Relaxed structures: CuPd(110) on W2C(111) (ζ-Fe2N structure)

The metal film is strained to fit the substrate, and the learned potential PET-MAD placed it. DFT then relaxed the substrate's upper half and the film's two nearest planes, with the rest of the film rigid.

The strained film alone (48 Cu and 48 Pd atoms), relaxed in r2SCAN+rVV10:
96
Lattice="-10.1765 6.9967 0 -10.8613 -6.9967 0 0 0 27.3246" pbc="T T F"
Pd -13.796 -4.343 15.422
Cu -11.163 -4.331 15.388
Pd -8.54 -4.337 15.421
Cu -18.052 -2.007 15.384
Pd -15.432 -2.005 15.433
Cu -12.798 -1.999 15.386
Pd -10.173 -1.998 15.421
Cu -7.543 -2.007 15.387
Pd -4.914 -2.006 15.419
Cu -19.705 0.329 15.385
Pd -17.072 0.324 15.417
Cu -14.437 0.332 15.387
Pd -11.807 0.33 15.412
Cu -9.2 0.34 15.381
Pd -6.554 0.326 15.42
Cu -3.919 0.323 15.382
Pd -1.286 0.329 15.421
Cu -16.081 2.656 15.388
Pd -13.449 2.661 15.425
Cu -10.821 2.664 15.384
Pd -8.193 2.662 15.424
Cu -5.563 2.656 15.388
Cu -12.46 4.995 15.387
Pd -9.833 4.99 15.417
Pd -10.376 -5.526 17.515
Cu -14.644 -3.197 17.521
Pd -12.015 -3.195 17.514
Cu -9.385 -3.194 17.519
Pd -6.757 -3.197 17.515
Pd -18.914 -0.862 17.501
Cu -16.282 -0.863 17.527
Pd -13.654 -0.864 17.514
Cu -11.021 -0.864 17.526
Pd -8.394 -0.864 17.515
Cu -5.764 -0.864 17.519
Pd -3.134 -0.861 17.513
Cu -17.919 1.467 17.515
Pd -15.291 1.47 17.514
Cu -12.659 1.467 17.519
Pd -10.031 1.469 17.509
Cu -7.402 1.469 17.52
Pd -4.775 1.467 17.514
Cu -2.142 1.47 17.521
Cu -14.302 3.804 17.521
Pd -11.674 3.801 17.513
Cu -9.043 3.805 17.521
Pd -6.413 3.802 17.515
Cu -10.68 6.134 17.52
Pd -13.88 -4.401 19.646
Cu -11.25 -4.401 19.646
Pd -8.621 -4.401 19.646
Pd -15.519 -2.069 19.646
Cu -12.889 -2.069 19.646
Pd -10.26 -2.069 19.646
Cu -7.63 -2.069 19.646
Pd -5 -2.069 19.646
Cu -19.788 0.263 19.646
Pd -17.158 0.263 19.646
Cu -14.528 0.263 19.646
Pd -11.899 0.263 19.646
Cu -9.269 0.263 19.646
Pd -6.639 0.263 19.646
Cu -4.009 0.263 19.646
Pd -1.38 0.263 19.646
Cu -16.167 2.595 19.646
Pd -13.538 2.595 19.646
Cu -10.908 2.595 19.646
Pd -8.278 2.595 19.646
Cu -5.648 2.595 19.646
Cu -12.547 4.928 19.646
Pd -9.917 4.927 19.646
Cu -7.287 4.928 19.646
Pd -10.431 -5.567 21.743
Cu -14.7 -3.235 21.743
Pd -12.07 -3.235 21.743
Cu -9.44 -3.235 21.743
Pd -6.81 -3.235 21.743
Pd -18.968 -0.903 21.743
Cu -16.339 -0.903 21.743
Pd -13.709 -0.903 21.743
Cu -11.079 -0.903 21.743
Pd -8.449 -0.903 21.743
Cu -5.82 -0.903 21.743
Pd -3.19 -0.903 21.743
Cu -17.978 1.429 21.743
Pd -15.348 1.429 21.743
Cu -12.718 1.429 21.743
Pd -10.088 1.429 21.743
Cu -7.459 1.429 21.743
Pd -4.829 1.429 21.743
Cu -2.199 1.429 21.743
Cu -14.357 3.761 21.743
Pd -11.727 3.761 21.743
Cu -9.098 3.761 21.743
Pd -6.468 3.761 21.743
Cu -10.737 6.094 21.743

The substrate's slab alone (36 C and 72 W atoms), relaxed in r2SCAN+rVV10:
108
Lattice="-10.1765 6.9967 0 -10.8613 -6.9967 0 0 0 27.3246" pbc="T T F"
C -17.311 -2.426 5.5
C -10.298 -2.426 5.5
C -13.462 4.571 5.5
W -17.538 -0.291 5.623
W -10.526 -0.291 5.623
W -3.513 -0.291 5.623
C -18.834 1.266 5.622
C -11.822 1.266 5.622
C -4.809 1.266 5.622
W -15.232 -2.286 5.773
W -8.219 -2.286 5.773
W -11.383 4.711 5.773
W -12.291 -2.539 6.158
W -5.278 -2.539 6.158
W -8.442 4.457 6.158
C -12.141 -4.617 6.342
C -13.76 -0.995 6.308
C -6.747 -0.995 6.308
C -15.304 2.38 6.342
C -8.292 2.38 6.342
C -9.911 6.001 6.308
W -10.042 -4.396 6.373
W -13.206 2.601 6.373
W -6.193 2.601 6.373
W -14.212 -4.628 6.717
W -7.199 -4.628 6.717
W -10.363 2.369 6.717
W -15.243 0.372 6.924
W -8.231 0.372 6.924
W -1.218 0.372 6.924
W -19.361 0.063 7.44
W -12.348 0.063 7.44
W -5.336 0.063 7.44
W -17.068 -1.857 7.73
W -10.055 -1.857 7.73
W -3.042 -1.857 7.73
W -14.243 -2.066 8.267
W -7.23 -2.066 8.267
W -10.394 4.931 8.267
W -12.014 -3.974 8.517
W -15.178 3.022 8.517
W -8.165 3.022 8.517
C -14.095 -4.141 8.732
C -7.083 -4.141 8.732
C -15.679 -0.592 8.719
C -8.666 -0.592 8.719
C -1.654 -0.592 8.719
C -10.246 2.855 8.732
W -9.164 -4.27 8.983
W -12.328 2.727 8.983
W -5.315 2.727 8.983
W -17.092 0.824 9.302
W -10.08 0.824 9.302
W -3.067 0.824 9.302
C -10.584 -2.795 9.532
C -19.178 0.703 9.532
C -12.166 0.703 9.532
C -5.153 0.703 9.532
C -13.748 4.201 9.532
C -6.735 4.201 9.532
W -11.091 -6.431 9.735
W -14.255 0.566 9.735
W -7.242 0.566 9.735
W -12.039 -1.367 10.057
W -5.026 -1.367 10.057
W -8.19 5.63 10.057
W -16.11 -1.698 10.501
W -9.097 -1.698 10.501
W -12.261 5.298 10.501
W -13.904 -3.448 10.735
W -6.891 -3.447 10.735
W -10.055 3.549 10.735
W -11.123 -3.797 11.274
W -14.287 3.199 11.274
W -7.274 3.199 11.274
W -19.023 1.277 11.575
W -12.01 1.277 11.575
W -4.997 1.277 11.575
C -10.945 -5.906 11.739
C -14.109 1.09 11.739
C -7.096 1.09 11.739
W -16.236 0.985 11.977
W -9.224 0.985 11.977
W -2.211 0.985 11.977
W -13.946 -0.987 12.227
W -6.933 -0.986 12.227
W -10.097 6.01 12.227
W -18.163 -1.239 12.555
W -11.15 -1.239 12.555
W -4.137 -1.239 12.555
C -16.052 -0.969 12.637
C -9.039 -0.969 12.637
C -2.026 -0.969 12.637
C -7.458 -4.595 12.689
C -10.622 2.401 12.689
C -3.609 2.401 12.689
W -15.902 -3.049 12.846
W -8.889 -3.049 12.846
W -12.053 3.948 12.846
W -12.993 -3.306 13.254
W -5.98 -3.306 13.254
W -9.144 3.691 13.254
C -10.898 -3.097 13.54
C -14.062 3.9 13.54
C -7.049 3.9 13.54
W -10.783 -5.099 13.555
W -13.947 1.897 13.555
W -6.934 1.897 13.555

The strained film alone (48 Cu and 48 Pd atoms), relaxed in r2SCAN+rVV10:
96
Lattice="-10.1765 6.9967 0 -10.8613 -6.9967 0 0 0 27.3246" pbc="T T F"
Pd -14.269 -4.359 15.709
Cu -11.639 -4.359 15.673
Pd -9.009 -4.359 15.709
Pd -15.908 -2.027 15.709
Cu -13.278 -2.026 15.673
Pd -10.648 -2.027 15.709
Cu -8.019 -2.026 15.673
Pd -5.389 -2.027 15.709
Cu -20.177 0.306 15.673
Pd -17.547 0.306 15.709
Cu -14.917 0.306 15.673
Pd -12.287 0.306 15.709
Cu -9.658 0.306 15.673
Pd -7.028 0.306 15.709
Cu -4.398 0.306 15.673
Pd -1.769 0.306 15.709
Cu -16.556 2.638 15.673
Pd -13.926 2.638 15.709
Cu -11.297 2.638 15.673
Pd -8.667 2.638 15.709
Cu -6.037 2.638 15.673
Cu -12.936 4.97 15.673
Pd -10.306 4.97 15.709
Cu -7.676 4.97 15.673
Pd -10.82 -5.526 17.801
Cu -15.089 -3.193 17.808
Pd -12.459 -3.193 17.801
Cu -9.83 -3.193 17.808
Pd -7.2 -3.193 17.801
Pd -19.358 -0.861 17.801
Cu -16.728 -0.861 17.808
Pd -14.098 -0.861 17.801
Cu -11.469 -0.861 17.808
Pd -8.839 -0.861 17.801
Cu -6.209 -0.861 17.808
Pd -3.579 -0.861 17.801
Cu -18.367 1.471 17.808
Pd -15.737 1.471 17.801
Cu -13.108 1.471 17.808
Pd -10.478 1.471 17.801
Cu -7.848 1.471 17.808
Pd -5.218 1.471 17.801
Cu -2.589 1.471 17.808
Cu -14.747 3.803 17.808
Pd -12.117 3.803 17.801
Cu -9.487 3.803 17.808
Pd -6.857 3.803 17.801
Cu -11.126 6.136 17.808
Pd -14.268 -4.358 19.934
Cu -11.638 -4.358 19.934
Pd -9.009 -4.358 19.934
Pd -15.907 -2.026 19.934
Cu -13.277 -2.026 19.934
Pd -10.648 -2.026 19.934
Cu -8.018 -2.026 19.934
Pd -5.388 -2.026 19.934
Cu -20.176 0.307 19.934
Pd -17.546 0.306 19.934
Cu -14.916 0.307 19.934
Pd -12.287 0.306 19.934
Cu -9.657 0.307 19.934
Pd -7.027 0.306 19.934
Cu -4.397 0.307 19.934
Pd -1.768 0.306 19.934
Cu -16.555 2.639 19.934
Pd -13.926 2.639 19.934
Cu -11.296 2.639 19.934
Pd -8.666 2.639 19.934
Cu -6.036 2.639 19.934
Cu -12.935 4.971 19.934
Pd -10.305 4.971 19.934
Cu -7.675 4.971 19.934
Pd -10.819 -5.524 22.031
Cu -15.088 -3.192 22.032
Pd -12.458 -3.192 22.031
Cu -9.828 -3.192 22.032
Pd -7.198 -3.192 22.031
Pd -19.356 -0.86 22.031
Cu -16.727 -0.86 22.032
Pd -14.097 -0.86 22.031
Cu -11.467 -0.86 22.032
Pd -8.837 -0.86 22.031
Cu -6.208 -0.86 22.032
Pd -3.578 -0.86 22.031
Cu -18.366 1.473 22.032
Pd -15.736 1.473 22.031
Cu -13.106 1.473 22.032
Pd -10.476 1.473 22.031
Cu -7.847 1.473 22.032
Pd -5.217 1.473 22.031
Cu -2.587 1.473 22.032
Cu -14.745 3.805 22.032
Pd -12.115 3.805 22.031
Cu -9.486 3.805 22.032
Pd -6.856 3.805 22.031
Cu -11.125 6.137 22.032
